Relaxed structures from a DFT study of an O vacancy near the interface of amorphous HfO2 on amorphous In2O3

They can include metastable forms and reference structures, such as a clean host or a free molecule. Learned potentials proposed many of the starting structures, and made any amorphous part.

A periodic cell (Hf80In104O315, charge +2), relaxed in HSE06:
499
Lattice="11 11 0 -11 11 0 0 0 26.2338" pbc="T T T"
O -0.154 9.486 0.027
O -0.176 20.456 0.024
Hf -3.284 8.105 0.235
Hf 7.713 8.096 0.22
O -1.497 18.107 0.229
Hf -5.416 5.455 0.315
O -1.488 7.132 0.298
O 5.793 9.424 0.278
O -5.21 9.462 0.299
Hf -5.355 16.445 0.343
O 0.006 4.532 0.394
O 0.037 15.535 0.376
In 1.827 5.641 0.496
O 3.936 6.395 0.484
In 1.819 16.675 0.523
O 3.892 17.426 0.494
In -1.184 11.243 0.648
O -9.99 11.776 0.638
O 1.025 11.819 0.599
In 9.814 11.231 0.652
O -3.293 11.899 0.777
O 7.704 11.865 0.753
O 2.707 3.644 1.015
O 2.714 14.656 1.001
O 2.724 9.659 1.133
O -8.23 9.63 1.168
In 4.225 8.261 1.322
In 0.74 2.888 1.45
In -6.709 8.246 1.407
In -5.295 11.336 1.431
In 5.71 11.326 1.409
In 0.753 13.907 1.457
O 6.589 7.025 1.573
O -4.533 7.128 1.588
O 3.762 12.253 1.605
O -2.366 9.346 1.663
O 8.641 9.311 1.664
O -7.243 12.257 1.652
O -1.124 1.972 1.937
In -0.25 8.296 1.894
O -1.109 12.968 1.934
In -0.275 19.278 1.913
O 1.502 7.135 2.029
In 7.901 13.844 2.04
In -3.075 13.852 2.085
O -5.41 15.576 2.129
O 5.552 15.604 2.104
O 1.507 18.169 2.052
In -8.911 11.126 2.49
In 2.095 11.145 2.473
O 6.079 13.017 2.635
O -4.901 12.999 2.667
In -6.797 14.064 2.717
In 4.176 14.059 2.701
O 0.93 4.66 2.903
O 0.977 15.698 2.916
O -2.718 15.696 3.04
O -2.812 4.681 3.143
O 0.225 10.103 3.07
O 0.237 21.073 3.073
O 5.662 10.204 3.245
O 1.306 1.915 3.325
O 4.234 7.566 3.313
In -3.5 9.272 3.345
O -5.383 10.181 3.261
O 1.34 12.932 3.315
In -4.656 6.018 3.439
O -6.72 7.469 3.393
In 7.514 9.237 3.361
In -4.432 16.907 3.443
In -0.871 5.336 3.598
In 2.385 6.428 3.737
O -0.973 7.42 3.698
In -0.843 16.304 3.665
O -0.968 18.401 3.728
In 2.338 17.408 3.779
In -0.755 1.492 3.997
In -0.734 12.458 3.967
O 3.477 4.527 4.141
O -2.766 13.017 4.134
O 8.216 13.011 4.083
O 3.466 15.511 4.163
O -3.831 7.616 4.416
O 7.19 7.582 4.442
O -8.321 10.553 4.532
O 2.667 10.561 4.518
In 1.587 3.583 4.634
In -4.682 11.973 4.605
In 6.319 11.96 4.587
O 4.332 13.027 4.647
O -6.668 13.04 4.668
In 1.56 14.592 4.683
In -6.781 9.045 4.846
In 4.234 9.06 4.81
O -0.577 14.412 4.818
O -0.605 3.454 4.899
O 7.919 10.47 4.95
In 0.788 9.575 5.044
O -3.12 10.466 4.969
In 0.795 20.573 5.047
O 2.244 8.028 5.214
O 2.245 19.014 5.246
In -2.887 3.74 5.283
O -4.684 5.09 5.38
O -4.6 16.028 5.413
O 1.285 5.582 5.509
In -2.086 7.534 5.579
In -2.711 14.583 5.563
O 1.241 16.576 5.564
In -2.046 18.509 5.627
O -0.288 0.454 5.7
O -1.802 5.521 5.673
O -0.301 11.446 5.703
O -1.78 16.485 5.702
In -6.217 14.748 5.822
In 4.753 14.736 5.817
O 5.104 10.704 6.11
In 3.22 11.87 6.132
O -5.918 10.725 6.165
In -7.805 11.891 6.15
O -4.334 13.409 6.233
O 6.672 13.47 6.193
O 1.811 2.542 6.406
O -0.682 8.871 6.437
O 1.831 13.527 6.437
O -0.636 19.868 6.444
O 4.628 7.948 6.604
O -6.386 7.958 6.638
In -2.02 10.54 6.688
In 9.014 10.525 6.676
In -0.216 4.804 6.837
In 2.621 6.723 6.898
In 2.576 17.72 6.975
O -3.425 7.853 7.147
In -0.258 15.942 7.055
O 4.152 5.247 7.19
In -5.038 6.363 7.177
In 6.011 6.366 7.151
O 7.595 7.897 7.164
O 4.142 16.227 7.214
O -1.375 14.096 7.432
In 0.327 12.595 7.541
O -6.805 13.391 7.473
O 4.22 13.351 7.453
In 0.352 1.566 7.568
O -9.091 10.912 7.626
O 1.877 10.892 7.595
O -1.15 3.122 7.696
In 5.75 9.355 7.845
In -5.326 9.395 7.867
In -5.01 12.4 7.885
In 6.048 12.429 7.876
O 1.521 5 8.096
O -3.607 10.771 8.091
O 7.424 10.805 8.051
O 1.568 16.013 8.132
O 1.506 7.689 8.344
O -0.89 11.116 8.403
O 10.159 11.059 8.398
O -0.912 17.436 8.358
O -1.195 5.984 8.467
In 2.961 14.601 8.538
In 2.961 3.644 8.576
O -3.827 5.176 8.62
In 0.418 9.405 8.556
O -3.703 16.173 8.56
O 1.683 18.679 8.559
In 0.396 20.262 8.614
O 4.731 10.933 8.932
O -6.298 11.007 9.006
In -2.83 7.221 9.06
O -5.057 7.745 9.106
O 5.952 7.666 9.089
In -2.72 18.187 9.071
O 1.528 2.166 9.368
In -1.983 3.988 9.404
O 1.555 13.124 9.363
In -2.273 14.464 9.355
In 0.617 6.179 9.515
O -1.407 8.833 9.648
In 2.724 11.322 9.571
In -8.318 11.354 9.618
O -4.401 13.426 9.59
O 6.52 13.295 9.682
In 0.712 17.042 9.738
O -1.424 19.866 9.69
O -0.478 15.268 9.915
In 8.673 10.833 9.985
O 4.09 4.348 10.106
In -2.41 10.792 10.051
In -4.914 15.534 10.148
O 4.033 15.153 10.178
In 6.044 15.332 10.173
O 1.466 9.896 10.368
O -9.594 9.965 10.435
O -0.285 4.531 10.518
O -1.583 1.852 10.634
O -1.719 12.754 10.611
O 6.74 9.957 10.795
In 5.645 11.718 10.825
O -4.396 10.088 10.864
In -5.459 11.94 10.858
In 0.408 2.659 11.136
In 0.457 13.909 11.117
O -3.083 7.333 11.153
In -5.339 7.985 11.163
In 5.727 7.99 11.161
O -3.045 18.282 11.171
O -3.086 4.254 11.252
O -7.411 7.425 11.268
O 3.611 7.404 11.302
O 3.687 11.943 11.33
O -7.422 12.239 11.328
O -3.124 15.26 11.261
O 0.591 7.065 11.355
O 0.467 18.186 11.44
O 1.664 15.82 11.511
O -5.246 5.844 11.663
O 5.804 5.904 11.739
In -1.255 8.232 11.713
In -1.303 19.267 11.801
O 1.991 4.203 11.922
In 2.025 8.58 11.875
In 3.666 16.406 11.919
In 2.009 19.591 11.869
In 3.751 5.404 11.98
O 9.044 10.274 12.051
O -2.074 10.181 12.169
In -2.665 13.587 12.399
In 8.328 13.55 12.399
O 6.763 12.162 12.488
O -4.302 12.296 12.49
In 0.27 5.318 12.635
In -3.34 5.851 12.665
In -3.269 16.832 12.735
O 0.962 1.451 12.815
O 1.191 12.81 12.761
O -0.757 14.689 12.819
O -0.711 3.545 12.994
In 3.234 13.106 12.958
In -8.009 13.433 13.021
In 0.249 16.534 12.992
In -3.996 10.345 13.117
O 4.43 14.719 13.101
O -1.439 6.667 13.235
O -5.164 8.655 13.184
O 5.815 8.723 13.181
O 0.168 8.946 13.172
In 7.214 10.257 13.224
O -6.422 14.722 13.155
O 0.215 20.074 13.314
In 10.453 10.983 13.361
O -1.467 17.795 13.399
O -7.866 9.096 13.539
O 3.076 9.064 13.593
In -0.896 10.649 13.827
O 9.203 12.504 14.044
O -1.703 12.57 13.985
O 7.202 14.496 14.121
O -3.726 14.562 14.137
O 4.071 6.088 14.212
O 4.03 17.114 14.172
O 1.458 15.167 14.301
O 0.932 6.286 14.419
O 1.7 3.726 14.483
O -4.206 6.04 14.516
Hf 0.189 13.647 14.513
O 3.665 11.995 14.635
O -7.339 12.087 14.55
O -4.202 17.061 14.584
Hf 0.141 2.604 14.688
Hf -6.465 8.123 14.734
Hf 4.539 8.12 14.727
O 8.76 9.324 14.693
In -8.727 10.52 14.73
O 0.866 17.628 14.709
In 2.215 10.439 14.838
Hf -5.529 15.379 14.803
Hf 5.411 15.372 14.769
Hf -0.502 7.66 14.878
O -2.026 9.196 14.94
O -4.078 11.306 15.122
O 0.497 11.532 15.079
Hf -0.486 19.093 15.126
O 0.48 0.542 15.2
O 6.852 11.34 15.182
Hf 2.48 5.461 15.496
Hf 2.439 16.564 15.504
Hf 7.907 13.226 15.58
Hf -3.025 13.262 15.565
O -1.284 14.635 15.605
O -1.315 3.545 15.713
O 0.983 8.774 15.657
O 1.245 19.985 15.765
O -4.815 8.403 15.876
O 6.2 8.447 15.865
O 3.596 14.908 15.895
O 3.705 3.927 16.049
O -7.143 9.826 16.05
O -1.663 6.374 16.131
O 3.853 9.758 16.064
Hf -6.077 11.696 16.136
Hf 4.937 11.624 16.2
O -5.052 13.624 16.246
O 5.893 13.64 16.222
O 3.262 7.244 16.284
O -1.695 17.578 16.269
O 3.362 18.248 16.331
Hf -3.749 6.853 16.37
Hf -3.784 17.858 16.431
Hf 8.065 10.073 16.475
O -1.884 11.917 16.549
O 0.961 13.448 16.517
O -5.236 5.404 16.638
Hf -2.889 10.122 16.635
O 9.063 11.845 16.613
O -5.225 16.403 16.733
O 0.902 2.356 16.849
O -0.915 20.472 16.929
Hf -1.541 15.745 17.228
Hf -0.032 0.635 17.331
Hf -1.592 4.683 17.312
O 1.698 5.127 17.325
Hf 2.153 8.576 17.271
O -0.832 9.899 17.337
O 1.739 16.092 17.348
Hf 0.068 11.769 17.399
O -2.925 14.273 17.433
Hf 2.364 19.619 17.358
O -2.983 3.219 17.49
O -4.829 10.723 17.464
O -2.827 8.293 17.602
O 1.703 10.563 17.604
O 6.236 10.729 17.561
O -7.328 12.249 17.608
Hf 2.574 14.152 17.58
Hf 2.629 3.19 17.724
O 3.757 12.226 17.68
O 7.891 8.401 17.776
Hf -4.721 14.992 17.988
Hf 6.239 15.032 17.955
O 0.556 7.542 18.097
O -9.507 10.456 18.053
O 0.748 18.56 18.114
O -3.323 5.647 18.209
O -3.272 16.635 18.221
O 4.391 14.567 18.499
O -6.589 14.633 18.719
O -0.396 4.503 18.845
O 8.569 10.408 18.83
O -0.365 15.459 18.767
Hf -0.98 19.639 18.839
Hf -1.095 8.64 18.854
O -2.801 10.404 18.927
O 1.482 12.659 18.947
O -0.682 1.517 19.094
O -7.5 9.149 19.111
Hf 6.683 9.646 19.12
O -0.934 12.554 19.057
O 2.891 9.062 19.154
Hf 1.111 5.936 19.334
Hf -4.733 9.941 19.269
Hf -8.087 11.204 19.346
Hf 2.893 11.176 19.291
Hf 1.245 16.836 19.315
O 1.881 1.881 19.364
O 5.894 7.836 19.359
O -5.035 7.993 19.442
O 3.16 17.339 19.511
O 2.143 4.195 19.623
O 3.151 6.527 19.611
O 2.149 14.891 19.597
O -1.902 18.24 19.918
O -1.919 7.151 19.96
O 4.869 10.252 20.142
O -6.121 11.227 20.103
Hf 0.245 13.938 20.118
O 6.167 15.442 20.058
O -4.745 15.541 20.052
Hf 0.336 2.986 20.198
Hf -3.811 6.419 20.191
Hf -3.779 17.413 20.167
Hf 4.088 4.889 20.306
O -0.568 9.94 20.305
O -0.445 20.918 20.289
Hf -2.049 11.591 20.443
Hf 9.015 11.622 20.44
Hf -6.93 7.672 20.494
Hf 4.092 8.149 20.496
Hf 4.131 14.623 20.474
O 3.872 12.619 20.574
O 7.216 12.76 20.613
O 0.53 18.453 20.607
O 0.491 7.473 20.657
O -3.75 12.807 20.67
O 7.24 10.255 21.037
O 0.268 4.928 21.239
O -3.913 10.24 21.187
O 1.921 10.797 21.206
O 0.323 15.918 21.157
O -1.375 2.48 21.335
O -2.597 5.138 21.331
O 5.223 6.51 21.293
O -8.972 10.805 21.265
O -2.507 16.139 21.274
O -1.373 13.477 21.366
O -5.505 6.629 21.452
Hf 5.644 11.704 21.545
Hf 0.835 9.141 21.744
Hf 0.872 20.111 21.731
Hf -3.546 14.521 21.816
Hf 7.412 14.483 21.819
Hf -1.037 17.501 21.823
Hf -1.106 6.527 21.87
Hf -5.178 11.82 21.855
O 3.22 15.662 21.944
O 3.158 4.603 22.012
O -3.198 7.582 22.043
O 2.813 8.171 22.037
O 1.155 13.48 21.959
O -3.334 18.566 21.96
O 2.818 19.098 21.999
O 1.114 2.459 22.08
O 5.36 13.815 22.146
O -5.617 13.742 22.295
O -1.724 11.123 22.414
O 9.324 11.105 22.386
O -1.003 19.491 22.609
O -0.988 8.522 22.673
O 4.229 11.002 22.77
O -6.754 11.061 22.826
Hf -2.942 9.517 22.924
Hf 8.026 9.533 22.865
Hf 2.419 12.058 22.857
Hf -8.624 12.022 23.008
Hf 1.342 15.42 22.988
Hf 1.292 4.439 23.065
O -4.583 15.822 23.082
O 0.731 17.476 23.136
O -4.565 4.769 23.19
O 0.703 6.492 23.187
Hf -0.825 1.787 23.314
Hf 6.321 6.822 23.335
Hf -0.817 12.791 23.313
Hf -4.564 6.796 23.362
O 6.053 8.858 23.511
O 6.762 11.294 23.506
O 8.176 13.728 23.496
O -2.839 13.763 23.514
Hf -6.556 15.273 23.589
Hf 4.43 15.361 23.595
O -4.875 8.827 23.654
O -4.185 11.279 23.661
O 4.455 6.38 23.836
O 1.149 9.054 23.829
O 0.771 11.606 23.834
O 2.981 13.805 23.831
O 1.154 20.048 23.805
O -1.71 6.26 23.937
O -10.272 11.58 23.933
O -8.023 13.771 23.91
O -1.674 17.246 23.883
O 4.524 17.417 23.901
O -0.289 3.65 24.014
Hf 2.587 7.307 23.982
O -0.246 14.66 23.964
Hf 2.606 18.293 23.969
O 2.459 5.203 24.541
Hf 4.986 10.3 24.544
O 2.495 16.214 24.486
Hf -6.008 10.261 24.61
Hf -0.527 7.87 24.705
Hf -0.546 18.866 24.661
O -2.429 8.979 24.829
O 8.531 8.962 24.763
O -7.498 8.88 24.928
O 3.506 8.894 24.937
O 3.105 11.419 24.903
O -7.917 11.378 24.98
O 9.318 12.115 25.05
O -1.664 12.176 25.071
Hf 7.406 12.764 25.116
Hf -3.593 12.815 25.167
In -1.555 15.751 25.341
O -4.181 17.594 25.306
In -1.593 4.74 25.362
O -4.119 6.54 25.384
O 4.986 14.85 25.492
O -5.968 14.852 25.486
O 1.276 7.371 25.609
Hf -9.248 10.005 25.643
Hf 1.753 10.082 25.592
O -5.542 12.114 25.634
O 5.472 12.092 25.596
O 1.272 18.376 25.583
In -7.436 13.218 25.936
In 3.541 13.232 25.893
O -3.163 3.597 26.201
O -3.157 14.654 26.215
